Relaxed surfaces of MgLa2O4 (Pbcm)

Miller indices refer to the conventional cell with roughly a = 12.5 Å, b = 5.7 Å, c = 5.6 Å. A slab's termination, or an adsorbate's site, needn't be the most stable one. Unless it was free, the lattice is the bulk crystal's, which may come from another functional.

A (111) slab (24 La, 12 Mg and 48 O atoms), relaxed in r2SCAN with the first 36 atoms held:
84
Lattice="8.055 0 0 4.0092 13.1048 0 0 0 27.1892" pbc="T T F"
Mg 5.011 10.202 11.598
Mg 9.04 10.202 11.6
O 11.053 10.258 11.617
O 9.048 3.815 11.653
O 5.021 4.084 11.739
O 7.025 10.527 11.704
Mg 3.008 4.14 11.758
Mg 7.034 4.141 11.757
O 2.763 6.121 12.142
O 7.044 0.249 12.617
O 7.278 5.972 12.604
O 3.016 0.37 12.656
La 0.963 1.53 12.989
La 6.981 8.237 13.025
La 5.07 1.506 13.064
La 3.06 8.205 13.126
O 9.048 9.639 13.533
O 7.044 3.196 13.569
O 5.021 9.908 13.62
O 3.016 3.465 13.656
La 9.004 4.9 14.064
La 6.995 11.599 14.125
La 5.083 4.868 14.164
La 11.102 11.575 14.2
O 9.048 12.735 14.533
O 4.786 7.133 14.585
O 5.021 12.855 14.572
O 9.301 6.984 15.047
Mg 5.031 8.964 15.432
O 7.044 9.021 15.45
Mg 9.056 8.965 15.431
O 5.039 2.578 15.485
O 3.016 9.29 15.537
O 1.011 2.847 15.572
Mg 3.024 2.903 15.589
Mg 7.054 2.902 15.591
O 4.999 5.007 7.904
O 9.039 5.018 7.942
Mg 2.981 5.38 8.04
Mg 7.028 5.386 8.046
O 3.016 1.57 8.771
O 7.034 1.6 8.77
O 6.939 7.154 8.949
O 3.004 7.155 9.035
La 5.003 2.81 9.108
La 1.013 2.805 9.188
La 2.943 9.39 9.408
La 7.032 9.297 9.48
O 4.964 10.645 9.566
O 9.082 10.871 9.592
O 3.024 4.369 9.772
O 7.008 4.463 9.82
La 4.975 6.114 10.238
La 11.016 12.949 10.219
La 9.056 6.12 10.318
La 7.06 12.931 10.284
O 0.996 0.843 10.691
O 5.034 0.971 10.721
O 8.802 8.36 10.918
O 5.221 8.251 11.231
O 6.843 4.854 15.959
O 3.263 4.745 16.271
O 7.03 12.134 16.468
O 11.068 12.262 16.498
La 5.005 0.174 16.906
La 3.008 6.985 16.871
La 1.049 0.156 16.97
La 7.089 6.991 16.951
O 5.056 8.642 17.369
O 9.04 8.736 17.417
O 2.982 2.234 17.597
O 7.101 2.46 17.624
La 5.033 3.808 17.709
La 9.121 3.715 17.781
La 11.051 10.299 18.001
La 7.062 10.295 18.081
O 5.125 5.951 18.241
O 9.06 5.95 18.154
O 5.03 11.505 18.419
O 9.048 11.535 18.418
Mg 5.037 7.719 19.143
Mg 9.084 7.725 19.15
O 3.025 8.086 19.248
O 7.065 8.098 19.285

A (111) slab (24 La, 12 Mg and 48 O atoms), relaxed in r2SCAN with the first 33 atoms held:
84
Lattice="8.055 0 0 4.0092 13.1048 0 0 0 26.7538" pbc="T T F"
O 5.255 8.222 11.269
O 9.048 3.815 11.707
Mg 5.011 10.202 11.653
Mg 9.04 10.202 11.654
O 11.053 10.258 11.672
Mg 3.008 4.14 11.813
O 5.021 4.084 11.794
Mg 7.034 4.141 11.811
O 7.025 10.527 11.758
O 2.763 6.121 12.197
O 7.044 0.249 12.671
O 3.016 0.37 12.71
O 7.278 5.972 12.658
La 0.963 1.53 13.043
La 5.07 1.506 13.119
La 6.981 8.237 13.079
La 3.06 8.205 13.18
O 7.044 3.196 13.623
O 9.048 9.639 13.588
O 3.016 3.465 13.71
O 5.021 9.908 13.675
La 9.004 4.9 14.118
La 5.083 4.868 14.218
La 6.995 11.599 14.179
La 11.102 11.575 14.254
O 4.786 7.133 14.64
O 9.048 12.735 14.588
O 5.021 12.855 14.626
O 9.301 6.984 15.101
O 5.039 2.578 15.539
Mg 5.031 8.964 15.487
O 7.044 9.021 15.504
Mg 9.056 8.965 15.485
O 7.014 10.955 7.674
O 11.022 10.96 7.662
Mg 5.006 11.22 7.783
Mg 9.003 11.312 7.78
O 5.012 4.935 7.942
O 9.049 4.96 7.994
Mg 2.999 5.306 8.076
Mg 7.035 5.316 8.091
O 3.024 1.482 8.763
O 7.034 1.502 8.76
O 6.959 7.062 9.029
La 5.012 2.755 9.142
O 3.035 7.063 9.069
La 1.012 2.753 9.234
La 2.923 9.313 9.452
La 7.028 9.258 9.496
O 4.973 10.745 9.672
O 9.046 11.031 9.711
O 3.027 4.295 9.818
O 7.013 4.365 9.857
La 4.989 6.075 10.273
La 9.075 6.091 10.335
La 11.015 12.898 10.293
La 7.064 12.888 10.352
O 0.996 0.829 10.732
O 5.037 0.968 10.777
O 8.911 8.403 10.844
O 1.011 2.69 15.567
Mg 3.025 2.84 15.591
Mg 7.059 2.843 15.599
O 3.002 9.37 15.608
O 6.958 4.836 15.946
O 3.157 4.702 16.3
O 7.02 12.116 16.504
O 11.065 12.262 16.549
La 1.046 0.226 16.991
La 4.993 0.217 16.963
La 2.96 6.909 16.985
La 7.127 6.916 17.059
O 9.026 8.742 17.521
O 5.036 8.77 17.478
O 3.009 2.128 17.583
O 7.078 2.374 17.618
La 5.033 3.765 17.733
La 9.125 3.662 17.767
La 11.063 10.382 17.921
O 9.062 5.813 18.032
O 5.153 5.879 18.045
La 7.018 10.348 17.972
O 5.031 11.579 18.447
O 9.027 11.573 18.423

A (211) slab (32 La, 16 Mg and 64 O atoms), relaxed in r2SCAN:
112
Lattice="8.055 0 0 -0.0365 14.8458 0 0 0 30.6482" pbc="T T F"
O 6.979 10.284 7.991
La 0.82 11.047 8.908
La 5.109 11.035 8.966
O 7.056 4.972 9.225
O 2.989 5.164 9.386
O 1.008 8.632 9.351
O 4.936 8.642 9.428
Mg 6.988 8.725 9.43
O 1.035 1.579 9.718
Mg 2.971 8.704 9.677
La 0.906 5.986 9.924
O 2.946 10.672 9.959
La 5.095 5.833 10.062
O 0.846 12.786 10.292
La 7.216 2.723 10.404
La 2.822 2.817 10.378
O 5.089 12.731 10.388
O 7.038 10.345 10.752
Mg 0.967 14.771 10.779
O 5.03 3.672 10.924
O 7.052 7.419 11
O 3.103 0.055 11.126
O 6.92 0.263 11.124
Mg 4.996 14.594 11.084
O 0.972 4.076 11.158
O 2.918 7.879 11.394
La 2.942 12.46 11.824
La 7.048 12.516 11.882
La 0.791 8.887 12.054
La 5.057 8.892 12.104
O 4.998 6.321 12.614
O 2.965 2.764 12.705
O 7.065 2.834 12.774
O 0.934 13.929 12.812
Mg 7.014 6.589 12.904
O 0.966 6.639 12.972
Mg 2.979 6.66 12.971
O 5.028 13.948 12.953
O 4.594 10.894 13.139
O 1.19 10.818 13.287
La 4.983 3.799 13.365
La 1.019 3.827 13.562
La 7.03 0.651 13.742
O 6.788 8.458 13.748
La 3.007 0.573 13.762
O 3.299 8.174 14.291
Mg 4.976 12.541 14.322
O 7.006 12.474 14.315
Mg 0.961 12.599 14.337
O 1 1.691 14.493
O 5.015 1.776 14.515
O 3.04 5.301 14.473
O 2.959 12.802 14.493
O 7.001 5.49 14.567
La 2.95 10.311 15.109
La 7.046 10.263 15.285
La 4.982 6.768 15.363
La 1.023 6.72 15.539
O 7.049 0.409 16.133
O 5.027 11.541 16.081
O 3.009 0.494 16.155
O 1.014 4.229 16.155
O 0.933 11.73 16.176
Mg 3.012 4.432 16.311
Mg 7.052 4.49 16.326
O 5.021 4.557 16.333
O 0.673 8.857 16.357
La 5.034 1.534 16.906
La 1.002 1.612 16.886
O 5.24 8.573 16.9
La 2.954 13.204 17.086
La 7.045 13.232 17.283
O 2.783 6.213 17.361
O 7.433 6.137 17.509
O 7 3.083 17.695
Mg 0.994 10.371 17.677
O 3.006 10.392 17.676
Mg 5.014 10.442 17.744
O 3.039 3.102 17.837
O 4.962 14.197 17.875
O 1.008 14.267 17.943
O 7.03 10.709 18.034
La 6.971 8.139 18.544
La 3.182 8.144 18.594
La 4.98 4.515 18.766
La 1.031 4.571 18.824
O 1.055 9.152 19.254
O 5.144 1.923 19.525
O 0.906 2.13 19.523
O 3.001 12.955 19.49
Mg 7.032 2.437 19.564
O 4.976 9.612 19.649
O 6.997 13.359 19.725
Mg 3.006 2.26 19.869
O 4.99 6.686 19.896
La 4.811 14.308 20.244
O 6.939 4.3 20.26
La 1.151 14.214 20.27
O 3.127 4.245 20.356
La 6.933 11.198 20.587
O 1.027 6.359 20.689
La 3.066 11.045 20.724
O 2.974 0.606 20.93
Mg 1.002 8.327 20.971
Mg 5.04 8.306 21.218
O 7.092 8.389 21.221
O 2.965 8.399 21.297
O 0.983 11.867 21.262
O 4.972 12.059 21.423
La 3.153 5.984 21.74
La 6.919 5.996 21.682
O 5.049 6.747 22.657

A (311) slab (32 La, 16 Mg and 64 O atoms), relaxed in r2SCAN with the first 46 atoms held:
112
Lattice="8.055 0 0 3.9727 17.3637 0 0 0 27.1151" pbc="T T F"
O 7.025 3.548 11.432
La 8.968 9.795 11.803
La 6.995 1.217 11.922
La 5.046 9.721 11.879
Mg 4.974 15.641 11.931
Mg 9.003 15.639 11.933
La 3.047 1.162 11.979
O 11.016 15.682 11.973
O 5.002 7.083 12.053
La 4.972 4.443 12.243
O 9.03 7.286 12.25
O 6.989 15.885 12.17
La 1.024 4.388 12.3
Mg 2.988 7.329 12.29
Mg 7.017 7.328 12.291
La 6.945 13.247 12.344
La 3.023 13.174 12.42
O 0.993 2.056 12.79
O 5.021 2.147 12.878
O 4.75 11.568 13.257
O 9.012 14.281 13.419
O 2.998 5.682 13.499
O 6.773 8.936 13.51
O 9.264 11.231 13.605
O 4.984 14.484 13.616
O 7.025 5.885 13.696
O 3.232 8.598 13.858
O 7.044 0.655 14.237
O 3.016 0.746 14.325
La 4.959 6.992 14.695
La 9.092 6.919 14.771
Mg 4.994 12.837 14.825
Mg 9.02 12.838 14.824
La 6.958 15.779 14.815
O 0.993 4.281 14.945
O 7.007 12.88 14.865
La 11.065 15.724 14.872
La 0.963 1.64 15.136
O 5.021 4.484 15.142
O 11.035 13.083 15.062
La 5.07 1.585 15.193
Mg 3.008 4.525 15.184
Mg 7.034 4.527 15.183
La 2.936 10.445 15.236
La 7.069 10.371 15.312
O 9.012 16.618 15.683
O 1.025 3.002 8.236
O 6.996 12.099 8.328
O 8.941 16.431 8.287
O 7.038 6.388 8.415
O 11.092 13.76 8.388
O 2.975 6.517 8.548
La 2.834 4.125 9.048
La 9.113 12.532 8.983
Mg 5.031 0.876 9.091
Mg 0.984 1.264 9.065
La 7.183 4.019 9.073
O 9.081 9.997 9.107
La 4.884 12.503 9.07
O 4.931 10.058 9.226
O 3.067 1.152 9.276
O 6.932 1.355 9.26
La 8.953 7.3 9.289
Mg 7.005 10.226 9.339
La 5.073 7.131 9.367
La 10.826 15.831 9.428
Mg 2.977 9.962 9.486
La 7.126 16.021 9.565
O 5.019 4.851 9.84
O 9.018 5.132 10.073
O 4.929 16.964 10.249
O 8.754 14.285 10.459
O 7.019 8.502 10.558
O 2.839 11.649 10.581
O 5.203 13.988 10.771
O 2.977 8.663 10.859
O 8.984 17.276 10.867
O 7.128 11.273 11.105
O 2.977 3.51 11.333
O 5.005 16.656 15.783
O 8.909 8.893 16.01
O 7.053 2.891 16.248
O 2.779 6.178 16.344
O 5.005 11.503 16.256
O 5.143 8.517 16.534
O 9.018 11.664 16.557
O 7.283 5.881 16.656
O 3.053 3.202 16.866
O 7.019 15.034 17.043
O 11.018 15.315 17.275
La 8.911 4.146 17.55
Mg 5.005 10.204 17.629
La 5.211 4.335 17.687
La 10.964 13.035 17.748
O 0.943 1.651 17.839
Mg 9.032 9.94 17.776
La 7.084 12.866 17.826
O 5.132 1.447 17.855
O 3.051 10.108 17.889
Mg 7.033 1.926 18.024
La 3.098 7.663 18.045
O 6.956 10.17 18.008
La 8.854 16.147 18.042
Mg 3.026 1.539 18.051
La 6.924 7.635 18.132
La 5.148 16.041 18.067
O 5.007 13.649 18.568
O 4.945 6.406 18.727
O 8.999 13.778 18.7
O 7.096 3.735 18.828
O 9.041 8.067 18.787
O 6.957 17.164 18.879

A (100) slab (8 La, 4 Mg and 16 O atoms), relaxed in r2SCAN:
28
Lattice="5.6828 0 0 0 5.7087 0 0 0 26.3963" pbc="T T F"
O 4.598 0.427 7.831
O 1.059 2.567 7.831
La 1.227 0.26 8.295
La 4.418 2.748 8.298
Mg 4.199 0.034 9.764
Mg 1.441 2.976 9.764
O 2.572 4.608 9.781
O 3.017 1.71 9.971
O 5.455 4.157 9.974
O 0.144 1.336 10.197
La 1.437 0.029 11.922
La 4.366 2.799 11.923
O 2.898 4.233 13.085
O 2.905 1.373 13.187
O 0.064 4.303 13.193
O 0.057 1.443 13.294
La 1.525 2.877 14.457
La 4.279 5.648 14.458
O 2.985 4.34 16.182
O 2.614 1.52 16.405
O 0.176 3.966 16.408
O 5.414 1.068 16.598
Mg 4.283 2.7 16.616
Mg 1.358 5.643 16.616
La 1.577 2.929 18.081
La 4.069 5.416 18.084
O 3.9 3.11 18.548
O 1.757 5.249 18.548

A (011) slab (24 La, 12 Mg and 48 O atoms), relaxed in r2SCAN with the first 28 atoms held:
84
Lattice="8.055 0 0 0 12.4706 0 0 0 26.1937" pbc="T T F"
O 6.809 5.378 11.847
La 2.972 7.663 12.037
O 1.011 0.063 12.09
O 5.039 3.034 12.09
O 1.011 3.316 12.09
Mg 3.024 3.375 12.089
Mg 7.054 3.375 12.091
La 7.106 7.663 12.143
O 5.039 9.154 12.09
O 1.011 9.437 12.09
La 2.985 11.201 12.05
La 7.092 11.201 12.129
O 5.039 12.407 12.09
O 3.269 5.378 12.332
O 0.777 7.092 13.861
O 7.062 0.063 14.104
La 1.06 1.27 14.143
La 5.008 1.27 14.064
O 3.034 3.034 14.104
O 7.062 3.316 14.104
La 4.995 4.807 14.051
Mg 1.021 9.095 14.105
Mg 5.047 9.095 14.103
O 3.034 9.154 14.104
O 7.062 9.437 14.104
O 3.034 12.407 14.104
La 1.074 4.807 14.157
O 5.292 7.092 14.346
O 5.05 8.982 7.921
O 1.005 12.146 7.948
O 5.043 12.215 7.945
O 0.957 8.817 7.989
La 7.023 11.145 8.093
La 3.054 11.157 8.092
O 0.986 3.139 8.169
O 5.023 3.17 8.204
Mg 3.013 3.443 8.198
Mg 7.021 3.435 8.183
La 3.034 7.553 8.333
La 6.986 7.599 8.274
O 2.939 5.379 8.603
O 7.046 5.399 8.628
La 0.996 1.256 9.895
La 5.048 1.281 9.981
O 4.824 7.151 10.044
O 7.035 9.308 10.007
O 3.011 9.457 9.977
O 7.051 12.332 9.973
O 3.026 12.395 9.963
O 7.069 2.899 10.126
O 2.994 2.978 10.147
La 0.955 4.772 10.068
La 5.038 4.802 10.135
Mg 0.997 9.13 10.076
Mg 5.022 9.122 10.093
O 1.14 7.153 10.365
O 2.906 5.318 15.829
O 1.052 9.493 16.047
Mg 3.049 3.341 16.118
Mg 7.079 3.349 16.1
O 7.276 5.319 16.15
La 3.091 7.698 16.126
La 7.063 7.669 16.059
O 5.032 9.572 16.068
O 1.019 0.075 16.231
O 5.049 0.138 16.22
O 1.035 3.013 16.217
O 5.066 3.163 16.187
La 7.052 11.189 16.213
La 3.05 11.215 16.298
O 1.107 7.092 17.591
O 5.054 7.071 17.566
La 1.012 4.917 17.861
La 5.115 4.872 17.919
Mg 1.032 9.028 17.995
Mg 5.079 9.036 18.011
O 3.059 9.331 18.025
O 7.078 9.3 17.99
La 0.992 1.314 18.101
La 5.077 1.325 18.1
O 3.041 0.325 18.245
O 7.057 0.255 18.248
O 3.089 3.654 18.205
O 7.051 3.488 18.273
